Relaxed surfaces of PbCdGa6Ag8Mg16S32 (P1)

Miller indices refer to the conventional cell with roughly a = 11.5 Å, b = 11.5 Å, c = 10.9 Å, alpha = 90.0°, beta = 90.0°, gamma = 90.0°. A slab's termination, or an adsorbate's site, needn't be the most stable one. Unless it was free, the lattice is the bulk crystal's, which may come from another functional.

A (110) slab (16 Ag, 2 Cd, 12 Ga, 32 Mg, 2 Pb and 64 S atoms), relaxed in r2SCAN with the first 62 atoms held:
128
Lattice="10.8959 0 0 0.0001 16.284 0 0 0 28.9064" pbc="T T F"
S 9.583 0.023 11.296
S 4.106 4.057 11.286
S 9.552 8.087 11.33
Mg 2.662 2.087 11.436
Mg 8.232 2.055 11.408
S 3.993 12.201 11.376
Mg 8.288 14.231 11.395
Mg 2.74 6.095 11.491
Mg 8.141 6.103 11.48
Mg 8.187 10.124 11.464
Mg 2.711 10.178 11.535
Mg 2.612 14.148 11.47
S 3.967 16.26 11.476
S 9.54 4.096 11.629
S 4.09 8.131 11.677
S 9.569 12.164 11.681
S 1.257 2.18 13.427
S 6.927 2.017 13.519
Ag 5.428 4.15 13.488
Ga 10.882 4.08 13.484
S 1.328 5.923 13.481
S 6.815 6.299 13.523
Ag 0.001 8.118 13.513
Ga 5.448 8.132 13.519
S 6.803 9.974 13.51
Ag 5.382 12.109 13.476
Ga 0 12.167 13.535
S 1.307 14.05 13.546
S 6.938 14.211 13.502
Ag 10.867 16.237 13.516
Pb 5.452 16.25 13.52
S 1.326 10.315 13.555
S 9.57 4.086 15.352
S 4.09 8.128 15.359
S 9.558 12.157 15.395
Mg 2.7 6.091 15.511
Mg 8.153 10.147 15.547
Mg 2.739 10.159 15.54
Mg 8.277 2.023 15.636
Cd 2.611 2.143 15.575
S 4.079 4.131 15.618
Mg 8.188 6.127 15.572
Mg 2.652 14.153 15.582
Mg 8.24 14.192 15.615
S 4.01 16.223 15.58
S 9.564 8.156 15.705
S 4.108 12.191 15.723
S 9.582 16.231 15.732
Ag 5.503 8.089 17.499
S 1.338 9.998 17.547
S 6.898 2.111 17.585
Mg 5.464 4.059 17.599
Ag 10.854 4.084 17.586
S 6.904 6 17.596
S 1.314 6.279 17.55
Ga 10.89 8.142 17.557
S 6.781 10.333 17.583
Ag 0.004 12.196 17.59
Ga 5.446 12.189 17.575
S 6.788 14.039 17.579
S 1.34 14.396 17.62
Ga 10.877 16.242 17.622
S 9.538 4.067 6.995
S 4.183 8.054 7.033
S 9.581 12.189 7.047
S 4.011 16.264 6.963
S 4.11 12.269 7.358
S 9.673 0.021 7.504
S 4.199 4.04 7.546
S 9.697 8.092 7.549
Mg 2.962 14.302 7.712
Mg 3.049 1.923 7.785
Mg 8.515 2.129 7.789
Mg 8.521 5.997 7.822
Mg 3.078 6.167 7.844
Cd 3.089 10.093 7.784
Mg 8.563 10.223 7.844
Mg 8.559 14.159 7.814
Ag 5.262 16.21 9.112
Ag 10.617 4.088 9.251
Ag 5.233 8.174 9.314
Ag 10.63 12.166 9.303
Ga 0.015 0.014 9.404
S 1.277 1.932 9.44
Ga 5.478 4.042 9.424
Mg 5.451 12.224 9.383
S 6.745 2.129 9.469
S 6.739 5.95 9.479
S 1.315 6.204 9.501
Ga 0.017 8.106 9.466
S 6.824 10.208 9.478
S 6.851 14.218 9.478
S 1.244 14.372 9.456
S 1.256 10.022 9.551
Ag 5.539 0.005 17.682
S 1.26 1.842 17.715
S 9.54 8.169 19.408
S 4.062 12.179 19.395
S 9.514 16.215 19.439
S 3.92 4.042 19.47
Mg 8.21 2.001 19.613
Mg 2.647 6.086 19.63
Mg 8.191 6.137 19.625
S 4.068 8.101 19.609
Mg 2.706 10.129 19.579
Mg 8.141 10.15 19.631
Mg 8.149 14.21 19.65
Mg 2.713 14.212 19.674
Mg 2.652 2.028 19.777
S 9.539 4.076 19.82
S 9.525 12.178 19.785
S 4.021 16.271 19.791
Ga 5.838 0.009 21.076
Ag 5.793 4.1 21.071
Ga 0.418 12.186 21.121
Ga 0.398 4.064 21.199
Ag 0.429 8.136 21.171
Ag 5.854 12.215 21.158
Ag 0.398 16.262 21.23
S 6.816 1.883 21.621
S 1.401 5.939 21.738
S 1.459 10.336 21.667
S 1.411 14.035 21.721
S 6.831 14.44 21.679
S 1.338 2.193 21.831
S 7.037 6.043 21.809
Pb 5.537 8.109 21.771
S 7.029 10.176 21.808

A (110) slab (16 Ag, 2 Cd, 12 Ga, 32 Mg, 2 Pb and 64 S atoms), relaxed in r2SCAN with the first 62 atoms held:
128
Lattice="10.8959 0 0 0.0001 16.284 0 0 0 28.9064" pbc="T T F"
S 9.583 0.023 11.296
S 4.106 4.057 11.286
S 9.552 8.087 11.33
Mg 2.662 2.087 11.436
Mg 8.232 2.055 11.408
S 3.993 12.201 11.376
Mg 8.288 14.231 11.395
Mg 2.74 6.095 11.491
Mg 8.141 6.103 11.48
Mg 8.187 10.124 11.464
Mg 2.711 10.178 11.535
Mg 2.612 14.148 11.47
S 3.967 16.26 11.476
S 9.54 4.096 11.629
S 4.09 8.131 11.677
S 9.569 12.164 11.681
S 1.257 2.18 13.427
S 6.927 2.017 13.519
Ag 5.428 4.15 13.488
Ga 10.882 4.08 13.484
S 1.328 5.923 13.481
S 6.815 6.299 13.523
Ag 0.001 8.118 13.513
Ga 5.448 8.132 13.519
S 6.803 9.974 13.51
Ag 5.382 12.109 13.476
Ga 0 12.167 13.535
S 1.307 14.05 13.546
S 6.938 14.211 13.502
Ag 10.867 16.237 13.516
Pb 5.452 16.25 13.52
S 1.326 10.315 13.555
S 9.57 4.086 15.352
S 4.09 8.128 15.359
S 9.558 12.157 15.395
Mg 2.7 6.091 15.511
Mg 8.153 10.147 15.547
Mg 2.739 10.159 15.54
Mg 8.277 2.023 15.636
Cd 2.611 2.143 15.575
S 4.079 4.131 15.618
Mg 8.188 6.127 15.572
Mg 2.652 14.153 15.582
Mg 8.24 14.192 15.615
S 4.01 16.223 15.58
S 9.564 8.156 15.705
S 4.108 12.191 15.723
S 9.582 16.231 15.732
Ag 5.503 8.089 17.499
S 1.338 9.998 17.547
S 6.898 2.111 17.585
Mg 5.464 4.059 17.599
Ag 10.854 4.084 17.586
S 6.904 6 17.596
S 1.314 6.279 17.55
Ga 10.89 8.142 17.557
S 6.781 10.333 17.583
Ag 0.004 12.196 17.59
Ga 5.446 12.189 17.575
S 6.788 14.039 17.579
S 1.34 14.396 17.62
Ga 10.877 16.242 17.622
S 9.541 4.068 6.999
S 4.208 8.053 7.036
S 9.597 12.189 7.048
S 4.012 16.263 6.969
S 4.109 12.269 7.357
S 9.676 0.023 7.501
S 4.201 4.041 7.543
S 9.697 8.093 7.547
Mg 2.958 14.301 7.711
Mg 3.048 1.925 7.783
Mg 8.516 2.129 7.789
Mg 8.52 6 7.82
Mg 3.087 6.172 7.845
Cd 3.1 10.087 7.787
Mg 8.568 10.226 7.841
Mg 8.566 14.158 7.811
Ag 5.269 16.209 9.115
Ag 10.624 4.091 9.254
Ag 5.242 8.17 9.328
Ag 10.638 12.165 9.31
Ga 0.014 0.016 9.404
S 1.276 1.934 9.439
Ga 5.477 4.04 9.423
Mg 5.45 12.226 9.383
S 6.746 2.128 9.467
S 6.739 5.948 9.477
S 1.318 6.206 9.496
Ga 0.016 8.105 9.466
S 1.259 10.02 9.547
S 6.827 10.212 9.473
S 6.855 14.217 9.473
S 1.241 14.371 9.456
Ag 5.548 0.002 17.68
S 1.254 1.846 17.706
S 9.543 8.168 19.407
S 4.075 12.181 19.404
S 9.515 16.216 19.444
S 3.942 4.037 19.485
Mg 8.203 2.006 19.616
Mg 2.685 6.111 19.619
Mg 2.74 10.097 19.568
Mg 8.147 14.206 19.647
Mg 8.144 6.164 19.661
S 4.115 8.097 19.655
Mg 8.096 10.121 19.671
Mg 2.706 14.195 19.672
Mg 2.641 2.042 19.767
S 9.508 4.088 19.796
S 9.499 12.164 19.762
S 3.985 16.27 19.761
Ga 5.798 0.006 21.041
Ag 5.805 4.137 21.107
Ga 0.389 12.17 21.091
Ga 0.365 4.075 21.166
Ag 0.44 8.135 21.164
Ag 5.871 12.176 21.182
Ag 0.402 16.254 21.236
S 6.77 1.875 21.602
S 1.451 10.335 21.641
S 1.391 5.935 21.709
S 1.379 14.022 21.705
S 6.789 14.441 21.652
S 1.304 2.2 21.805
S 7.023 6.084 21.827
S 7.013 10.148 21.834
Pb 5.408 8.114 21.98

A (110) slab (16 Ag, 2 Cd, 12 Ga, 32 Mg, 2 Pb and 64 S atoms), relaxed in r2SCAN with the first 64 atoms held:
128
Lattice="10.8959 0 0 0.0001 16.284 0 0 0 28.9578" pbc="T T F"
Ga 10.891 0.008 11.34
S 1.339 1.864 11.33
S 1.315 14.429 11.333
Ag 5.504 16.239 11.282
S 6.782 2.199 11.366
Ag 0.005 4.063 11.373
Ga 5.447 4.055 11.358
S 6.789 5.905 11.362
S 1.341 6.262 11.403
Ga 10.878 8.108 11.405
S 6.899 10.262 11.368
Mg 5.465 12.209 11.382
Ag 10.855 12.234 11.369
S 6.905 14.15 11.379
Ag 5.531 8.154 11.485
S 1.258 9.993 11.472
S 9.583 0.023 13.221
S 4.106 4.057 13.211
Mg 8.232 2.055 13.333
S 9.552 8.087 13.255
S 3.993 12.201 13.301
Mg 8.288 14.231 13.32
Mg 2.662 2.087 13.361
Mg 2.74 6.095 13.416
Mg 8.141 6.103 13.405
Mg 8.187 10.124 13.389
Mg 2.612 14.148 13.395
S 3.967 16.26 13.401
Mg 2.711 10.178 13.46
S 9.54 4.096 13.554
S 4.09 8.131 13.602
S 9.569 12.164 13.606
S 6.927 2.017 15.444
S 1.257 2.18 15.352
Ag 5.428 4.15 15.413
Ga 10.882 4.08 15.409
S 1.328 5.923 15.406
S 6.815 6.299 15.448
Ag 0.001 8.118 15.438
Ga 5.448 8.132 15.444
S 6.803 9.974 15.434
Ag 5.382 12.109 15.401
S 6.938 14.211 15.427
Ag 10.867 16.237 15.441
Pb 5.452 16.25 15.445
S 1.326 10.315 15.479
Ga 0 12.167 15.46
S 1.307 14.05 15.471
S 9.57 4.086 17.277
S 4.09 8.128 17.284
S 9.558 12.157 17.32
Mg 2.7 6.091 17.436
Cd 2.611 2.143 17.5
S 4.079 4.131 17.543
Mg 8.188 6.127 17.497
Mg 8.153 10.147 17.472
Mg 2.739 10.159 17.465
Mg 2.652 14.153 17.507
Mg 8.24 14.192 17.54
S 4.01 16.223 17.505
Mg 8.277 2.023 17.561
S 9.564 8.156 17.63
S 4.108 12.191 17.648
S 9.582 16.231 17.657
S 7.053 6.066 7.124
Pb 5.513 8.109 7.099
S 7.048 10.179 7.13
S 1.338 10.328 7.092
S 1.411 2.244 7.219
S 1.336 14.069 7.159
S 6.843 1.796 7.28
S 1.452 5.943 7.299
S 6.815 14.367 7.354
Ag 0.413 0.023 7.718
Ga 0.373 12.192 7.736
Ag 5.872 4.032 7.785
Ga 0.415 4.089 7.836
Ag 0.405 8.148 7.774
Ag 5.842 12.129 7.855
Ga 5.832 16.243 7.895
S 9.527 4.071 9.177
S 9.544 12.166 9.152
Mg 2.633 14.231 9.22
S 4.007 16.273 9.164
Mg 8.165 2.029 9.307
Mg 2.705 2.052 9.272
Mg 8.135 6.102 9.303
S 4.156 8.097 9.344
Cd 2.631 10.138 9.296
Mg 8.173 10.106 9.325
Mg 2.718 6.128 9.377
Mg 8.221 14.242 9.356
S 9.537 0.021 9.519
S 4.068 4.071 9.54
S 3.983 12.26 9.456
S 9.537 8.083 9.552
S 1.281 6.24 19.44
S 6.853 2.051 19.492
S 6.841 6.055 19.492
Ga 0.026 8.154 19.494
S 1.315 10.057 19.454
S 6.737 10.281 19.469
Ga 5.478 12.191 19.512
S 6.75 14.102 19.476
S 1.276 14.321 19.509
S 1.191 1.886 19.58
Mg 5.456 4.052 19.59
Ga 10.891 16.225 19.562
Ag 10.616 4.11 19.658
Ag 5.212 8.053 19.654
Ag 10.615 12.165 19.708
Ag 5.294 0.035 19.855
Mg 8.573 2.1 21.148
Mg 8.574 6.035 21.127
Mg 3.083 10.057 21.11
Mg 8.519 10.249 21.126
Mg 2.993 6.14 21.187
Mg 8.498 14.106 21.172
Mg 3.06 14.319 21.156
Mg 2.977 1.947 21.26
S 9.71 8.165 21.416
S 4.199 12.193 21.392
S 4.015 4.043 21.536
S 9.647 16.215 21.458
S 9.593 4.071 21.93
S 4.082 8.104 21.883
S 9.535 12.176 21.962
S 4.024 16.26 21.99

A (110) slab (16 Ag, 2 Cd, 12 Ga, 32 Mg, 2 Pb and 64 S atoms), relaxed in r2SCAN with the first 64 atoms held:
128
Lattice="10.8959 0 0 0.0001 16.284 0 0 0 28.9578" pbc="T T F"
Ga 10.891 0.008 11.34
S 1.339 1.864 11.33
S 1.315 14.429 11.333
Ag 5.504 16.239 11.282
S 6.782 2.199 11.366
Ag 0.005 4.063 11.373
Ga 5.447 4.055 11.358
S 6.789 5.905 11.362
S 1.341 6.262 11.403
Ga 10.878 8.108 11.405
S 6.899 10.262 11.368
Mg 5.465 12.209 11.382
Ag 10.855 12.234 11.369
S 6.905 14.15 11.379
Ag 5.531 8.154 11.485
S 1.258 9.993 11.472
S 9.583 0.023 13.221
S 4.106 4.057 13.211
Mg 8.232 2.055 13.333
S 9.552 8.087 13.255
S 3.993 12.201 13.301
Mg 8.288 14.231 13.32
Mg 2.662 2.087 13.361
Mg 2.74 6.095 13.416
Mg 8.141 6.103 13.405
Mg 8.187 10.124 13.389
Mg 2.612 14.148 13.395
S 3.967 16.26 13.401
Mg 2.711 10.178 13.46
S 9.54 4.096 13.554
S 4.09 8.131 13.602
S 9.569 12.164 13.606
S 6.927 2.017 15.444
S 1.257 2.18 15.352
Ag 5.428 4.15 15.413
Ga 10.882 4.08 15.409
S 1.328 5.923 15.406
S 6.815 6.299 15.448
Ag 0.001 8.118 15.438
Ga 5.448 8.132 15.444
S 6.803 9.974 15.434
Ag 5.382 12.109 15.401
S 6.938 14.211 15.427
Ag 10.867 16.237 15.441
Pb 5.452 16.25 15.445
S 1.326 10.315 15.479
Ga 0 12.167 15.46
S 1.307 14.05 15.471
S 9.57 4.086 17.277
S 4.09 8.128 17.284
S 9.558 12.157 17.32
Mg 2.7 6.091 17.436
Cd 2.611 2.143 17.5
S 4.079 4.131 17.543
Mg 8.188 6.127 17.497
Mg 8.153 10.147 17.472
Mg 2.739 10.159 17.465
Mg 2.652 14.153 17.507
Mg 8.24 14.192 17.54
S 4.01 16.223 17.505
Mg 8.277 2.023 17.561
S 9.564 8.156 17.63
S 4.108 12.191 17.648
S 9.582 16.231 17.657
Pb 5.319 8.104 6.863
S 7.011 6.123 7.101
S 1.327 10.334 7.138
S 1.371 2.25 7.238
S 6.985 10.12 7.154
S 1.299 14.058 7.183
S 6.79 1.816 7.311
S 1.448 5.931 7.32
S 6.776 14.405 7.354
Ag 0.412 0.019 7.716
Ag 5.884 4.094 7.751
Ag 0.433 8.136 7.779
Ag 5.869 12.138 7.781
Ga 0.334 12.181 7.777
Ga 0.379 4.099 7.867
Ga 5.784 16.264 7.926
S 9.495 4.096 9.199
S 9.504 12.163 9.178
Mg 2.63 14.209 9.223
S 3.967 16.273 9.192
Mg 8.162 2.043 9.311
Mg 2.692 2.066 9.273
Mg 8.084 6.145 9.257
S 4.198 8.094 9.294
Cd 2.685 10.114 9.319
Mg 8.129 10.08 9.296
Mg 8.206 14.247 9.348
Mg 2.751 6.151 9.388
S 4.026 12.263 9.424
S 9.532 0.027 9.517
S 4.084 4.063 9.528
S 9.547 8.089 9.548
S 1.283 6.24 19.444
S 6.853 2.051 19.494
S 6.839 6.055 19.494
Ga 0.026 8.153 19.495
S 1.317 10.055 19.458
S 6.736 10.28 19.47
Ga 5.477 12.191 19.511
S 6.75 14.102 19.477
S 1.275 14.32 19.51
S 1.19 1.887 19.581
Mg 5.456 4.051 19.589
Ag 5.208 8.055 19.646
Ga 10.891 16.225 19.562
Ag 10.623 4.111 19.656
Ag 10.621 12.162 19.705
Ag 5.302 0.033 19.857
Mg 8.575 2.1 21.148
Mg 8.573 6.036 21.128
Mg 3.091 10.052 21.11
Mg 8.518 10.247 21.127
Mg 3 6.142 21.187
Mg 8.499 14.106 21.171
Mg 3.06 14.316 21.157
Mg 2.976 1.946 21.26
S 9.71 8.164 21.418
S 4.201 12.191 21.394
S 4.017 4.042 21.537
S 9.647 16.215 21.459
S 9.595 4.072 21.929
S 4.098 8.102 21.886
S 9.537 12.175 21.959
S 4.023 16.259 21.988

A (1-10) slab (16 Ag, 2 Cd, 12 Ga, 32 Mg, 2 Pb and 64 S atoms), relaxed in r2SCAN with the first 64 atoms held:
128
Lattice="10.8959 0 0 0.0022 16.2838 0 0 0 28.8925" pbc="T T F"
S 1.33 0.04 11.3
S 6.791 4.083 11.278
S 1.31 8.116 11.286
Mg 8.243 6.047 11.429
Mg 2.655 6.081 11.391
S 6.941 8.16 11.447
Mg 2.616 10.192 11.381
S 6.908 12.208 11.381
Mg 2.742 2.03 11.471
Mg 8.143 2.041 11.478
Mg 8.291 10.267 11.464
Mg 8.192 14.232 11.507
Mg 2.704 14.294 11.471
S 1.343 4.043 11.635
S 1.318 12.254 11.66
S 6.819 16.281 11.676
Ag 0.003 0.009 13.496
Ga 5.45 0.004 13.509
S 4.092 1.845 13.507
S 9.554 2.192 13.463
Ag 5.533 3.962 13.528
Ga 10.88 4.042 13.481
S 9.585 5.933 13.468
S 4.013 6.084 13.46
Pb 5.455 8.145 13.486
Ag 10.871 8.148 13.472
S 3.97 10.188 13.493
S 9.586 10.369 13.541
Ga 10.894 12.249 13.524
Ag 5.507 12.308 13.471
S 9.569 14.101 13.536
S 4.094 14.447 13.507
S 6.805 0.015 15.352
S 1.261 3.977 15.367
S 1.342 12.261 15.379
Mg 8.189 2.06 15.499
Mg 8.28 6.031 15.544
S 6.93 8.147 15.537
Mg 2.743 14.269 15.538
Mg 8.157 14.262 15.527
Mg 2.713 1.99 15.554
S 6.902 4.082 15.635
Mg 2.665 10.231 15.605
Mg 8.235 10.259 15.572
Cd 2.614 6.092 15.664
S 1.26 8.24 15.699
S 6.786 12.226 15.715
S 1.33 16.254 15.692
Ag 5.384 0.05 17.486
S 9.571 1.846 17.54
S 9.562 14.415 17.537
Ga 0.004 16.275 17.545
S 3.995 2.151 17.576
Mg 5.467 4.07 17.582
Ag 10.858 4.082 17.607
S 9.573 6.317 17.607
Ga 10.885 8.185 17.6
S 9.543 10.04 17.614
S 4.109 10.382 17.574
Ag 0.008 12.221 17.578
Ga 5.451 12.235 17.57
S 4.112 14.088 17.571
S 4.082 6.051 17.652
Ag 5.431 8.18 17.669
S 1.367 4.057 6.987
S 6.871 8.157 6.956
S 1.201 12.154 6.98
S 6.826 0.006 7.067
S 6.881 12.217 7.391
S 1.152 0.072 7.513
S 6.691 4.089 7.536
S 1.22 8.098 7.493
Mg 7.922 10.125 7.691
Mg 7.906 14.311 7.747
Mg 7.824 1.966 7.828
Mg 2.388 2.127 7.815
Mg 2.388 5.996 7.772
Mg 7.834 6.213 7.782
Mg 2.322 10.246 7.793
Cd 2.306 14.128 7.864
Ag 5.615 8.22 9.105
Ag 0.291 4.044 9.243
Ag 0.216 12.237 9.291
Ag 5.725 16.245 9.301
Ga 10.858 0.043 9.441
Ga 5.416 4.086 9.418
S 9.62 6.193 9.43
Ga 10.879 8.11 9.392
S 9.638 10.027 9.441
S 4.039 10.235 9.448
Mg 5.485 12.205 9.368
S 9.576 1.952 9.499
S 4.165 2.17 9.477
S 4.149 6.002 9.455
S 4.134 14.232 9.526
S 9.606 14.413 9.502
S 1.363 8.192 19.408
S 6.827 12.251 19.394
S 1.363 16.259 19.388
S 6.981 4.084 19.479
S 6.823 0.036 19.593
Mg 2.706 2.01 19.603
Mg 8.256 2.044 19.629
Mg 2.689 6.137 19.626
Mg 2.731 10.198 19.632
Mg 2.755 14.273 19.62
Mg 8.194 14.295 19.567
Mg 8.25 6.105 19.722
Mg 8.181 10.223 19.674
S 1.349 4.069 19.786
S 6.892 8.156 19.812
S 1.374 12.242 19.773
Ag 5.095 4.05 21.067
Ga 5.06 8.132 21.075
Ag 5.025 12.208 21.148
Ga 10.484 12.246 21.113
Ag 10.483 0.006 21.162
Ga 10.498 4.079 21.176
Ag 10.491 8.177 21.21
S 4.079 6.263 21.635
Pb 5.351 0.03 21.748
S 9.51 2.201 21.733
S 4.051 9.983 21.662
S 9.49 10.4 21.72
S 9.443 14.096 21.656
S 3.853 2.095 21.788
S 9.555 5.953 21.786
S 3.857 14.252 21.801

A (1-10) slab (16 Ag, 2 Cd, 12 Ga, 32 Mg, 2 Pb and 64 S atoms), relaxed in r2SCAN with the first 64 atoms held:
128
Lattice="10.8959 0 0 0.0022 16.2838 0 0 0 28.8925" pbc="T T F"
S 1.33 0.04 11.3
S 6.791 4.083 11.278
S 1.31 8.116 11.286
Mg 8.243 6.047 11.429
Mg 2.655 6.081 11.391
S 6.941 8.16 11.447
Mg 2.616 10.192 11.381
S 6.908 12.208 11.381
Mg 2.742 2.03 11.471
Mg 8.143 2.041 11.478
Mg 8.291 10.267 11.464
Mg 8.192 14.232 11.507
Mg 2.704 14.294 11.471
S 1.343 4.043 11.635
S 1.318 12.254 11.66
S 6.819 16.281 11.676
Ag 0.003 0.009 13.496
Ga 5.45 0.004 13.509
S 4.092 1.845 13.507
S 9.554 2.192 13.463
Ag 5.533 3.962 13.528
Ga 10.88 4.042 13.481
S 9.585 5.933 13.468
S 4.013 6.084 13.46
Pb 5.455 8.145 13.486
Ag 10.871 8.148 13.472
S 3.97 10.188 13.493
S 9.586 10.369 13.541
Ga 10.894 12.249 13.524
Ag 5.507 12.308 13.471
S 9.569 14.101 13.536
S 4.094 14.447 13.507
S 6.805 0.015 15.352
S 1.261 3.977 15.367
S 1.342 12.261 15.379
Mg 8.189 2.06 15.499
Mg 8.28 6.031 15.544
S 6.93 8.147 15.537
Mg 2.743 14.269 15.538
Mg 8.157 14.262 15.527
Mg 2.713 1.99 15.554
S 6.902 4.082 15.635
Mg 2.665 10.231 15.605
Mg 8.235 10.259 15.572
Cd 2.614 6.092 15.664
S 1.26 8.24 15.699
S 6.786 12.226 15.715
S 1.33 16.254 15.692
Ag 5.384 0.05 17.486
S 9.571 1.846 17.54
S 9.562 14.415 17.537
Ga 0.004 16.275 17.545
S 3.995 2.151 17.576
Mg 5.467 4.07 17.582
Ag 10.858 4.082 17.607
S 9.573 6.317 17.607
Ga 10.885 8.185 17.6
S 9.543 10.04 17.614
S 4.109 10.382 17.574
Ag 0.008 12.221 17.578
Ga 5.451 12.235 17.57
S 4.112 14.088 17.571
S 4.082 6.051 17.652
Ag 5.431 8.18 17.669
S 1.363 4.054 6.991
S 6.872 8.155 6.961
S 1.187 12.15 6.985
S 6.801 0.002 7.064
S 6.88 12.215 7.39
S 1.151 0.07 7.51
S 6.689 4.086 7.534
S 1.218 8.095 7.489
Mg 7.925 10.124 7.689
Mg 7.896 14.314 7.746
Mg 7.813 1.957 7.828
Mg 2.389 2.124 7.813
Mg 2.387 5.994 7.772
Mg 7.835 6.207 7.781
Mg 2.316 10.244 7.792
Cd 2.3 14.124 7.864
Ag 5.608 8.219 9.106
Ag 0.283 4.041 9.247
Ag 0.204 12.239 9.299
Ag 5.723 16.247 9.311
Ga 10.858 0.044 9.44
Ga 5.417 4.086 9.419
S 9.62 6.191 9.429
Ga 10.88 8.107 9.392
S 9.64 10.026 9.44
S 4.036 10.234 9.444
Mg 5.485 12.203 9.369
S 9.573 1.949 9.493
S 4.166 2.17 9.476
S 4.149 6.002 9.453
S 4.131 14.229 9.52
S 9.602 14.415 9.497
S 1.365 8.188 19.41
S 6.813 12.245 19.404
S 1.36 16.255 19.388
S 6.957 4.083 19.495
S 6.773 0.035 19.644
Mg 2.753 1.979 19.638
Mg 8.215 2.012 19.618
Mg 2.696 6.128 19.63
Mg 2.737 10.199 19.631
Mg 8.157 14.323 19.557
Mg 8.258 6.085 19.719
Mg 8.19 10.237 19.673
Mg 2.802 14.299 19.66
S 1.381 4.053 19.761
S 6.93 8.153 19.787
S 1.402 12.253 19.75
Ga 5.101 8.128 21.043
Ag 5.083 4.007 21.107
Ga 10.531 4.059 21.141
Ga 10.515 12.256 21.081
Ag 10.469 0 21.151
Ag 10.491 8.176 21.216
Ag 5.01 12.241 21.177
S 4.123 6.264 21.618
S 4.093 9.974 21.637
S 9.451 14.089 21.629
S 9.518 2.199 21.703
S 9.526 10.405 21.701
S 3.863 2.053 21.809
S 9.594 5.939 21.762
S 3.875 14.274 21.827
Pb 5.479 0.023 21.97

A (01-1) slab (16 Ag, 2 Cd, 12 Ga, 32 Mg, 2 Pb and 64 S atoms), relaxed in r2SCAN with the first 63 atoms held:
128
Lattice="11.5087 0 0 -0.0012 15.8559 0 0 0 28.4398" pbc="T T F"
S 9.964 2.055 11.115
Ag 11.488 -0.001 11.222
Mg 5.804 3.977 11.228
Mg 11.476 3.972 11.153
S 4.458 6.05 11.166
S 10.189 6.053 11.189
Ag 5.777 15.813 11.244
Ga 5.761 7.929 11.259
Ga 11.498 7.926 11.26
S 10.192 9.8 11.325
Mg 5.797 11.896 11.278
S 4.469 9.812 11.359
Mg 11.481 11.881 11.353
S 4.198 13.781 11.397
S 9.966 13.796 11.401
Mg 8.564 1.836 13.118
S 1.429 3.841 13.147
S 1.299 7.898 13.133
S 7.057 7.908 13.144
Cd 2.983 1.744 13.204
S 7.121 3.737 13.221
Ag 8.542 5.817 13.165
Mg 2.884 9.774 13.219
Mg 8.62 9.792 13.219
S 1.572 11.844 13.188
S 7.325 11.867 13.2
Ag 2.976 5.941 13.253
Ga 2.873 13.727 13.255
Ga 8.625 13.736 13.257
S 1.489 15.547 13.282
S 7.303 15.597 13.313
S 10.061 1.685 15.126
S 4.172 13.7 15.127
S 9.929 13.701 15.141
S 4.419 1.753 15.216
Mg 5.769 3.759 15.226
Pb 11.5 3.759 15.209
Mg 5.715 7.732 15.215
Mg 0.018 7.809 15.216
Ag 0.005 11.676 15.219
Ag 5.747 11.676 15.214
Mg 0.015 15.538 15.224
Mg 5.727 15.599 15.22
S 4.383 5.738 15.328
S 10.046 5.82 15.305
S 4.181 9.647 15.282
S 9.933 9.647 15.291
S 1.541 7.743 17.125
S 7.31 7.744 17.105
Ag 2.925 1.577 17.24
S 7.139 3.749 17.217
Mg 2.941 5.73 17.233
Ga 2.887 9.598 17.154
Ga 8.624 9.606 17.171
S 1.58 11.479 17.244
S 7.329 11.479 17.224
Mg 2.886 13.56 17.203
Mg 8.623 13.55 17.211
Ag 8.547 1.663 17.262
S 1.44 3.718 17.277
Mg 8.569 5.655 17.319
S 1.301 15.441 17.304
S 7.06 15.429 17.293
S 10.081 10.034 7.031
S 4.235 10.073 6.995
Pb 0.208 12.04 7.033
S 4.003 6.178 7.096
S 9.781 6.217 7.117
S 4.19 2.225 7.347
S 4.274 14.087 7.338
S 10.082 14.099 7.336
S 9.933 2.245 7.354
Mg 5.304 8.086 7.644
Mg 5.385 12.012 7.645
Mg 11.175 8.035 7.683
Mg 5.426 0.227 7.839
Mg 11.19 0.278 7.834
Ag 5.421 4.396 7.837
Ag 11.182 4.405 7.852
Ag 8.735 10.025 9.14
S 7.396 0.201 9.231
Ga 2.929 2.13 9.199
Ga 8.666 2.12 9.201
Mg 2.897 6.083 9.215
Mg 8.634 6.081 9.212
Ag 3.05 10.089 9.2
S 1.615 0.249 9.25
S 7.333 3.974 9.321
S 7.134 12.033 9.271
Mg 8.65 13.905 9.294
Mg 2.887 13.988 9.304
S 1.595 3.984 9.355
S 1.351 8.002 9.426
S 7.056 7.986 9.368
S 1.416 12.051 9.394
S 4.274 2.056 11.061
S 4.269 9.497 18.983
S 9.996 9.525 19.018
S 4.444 13.528 19.096
S 10.176 13.537 19.102
S 4.525 1.447 19.247
S 10.252 1.444 19.184
Mg 5.762 3.538 19.191
Mg 0.031 11.484 19.225
Mg 5.808 11.459 19.23
Ga 0.032 15.356 19.233
Ga 5.809 15.355 19.232
Mg 11.456 3.528 19.266
S 4.239 5.498 19.31
S 10.013 5.514 19.306
Ag 5.942 7.537 19.303
Ag 0.182 7.58 19.327
Mg 2.573 1.407 20.596
Mg 8.311 1.438 20.57
Ag 2.492 13.207 20.63
Ga 2.507 5.463 20.699
Ga 8.271 5.467 20.702
Cd 2.461 9.423 20.709
Mg 8.299 9.393 20.735
Ag 8.222 13.166 20.658
S 1.238 15.397 21.109
S 7.032 15.391 21.098
S 1.515 3.531 21.153
S 7.266 3.557 21.174
S 6.946 11.194 21.303
S 7.337 7.276 21.442
S 1.12 11.319 21.353
S 1.521 7.217 21.498
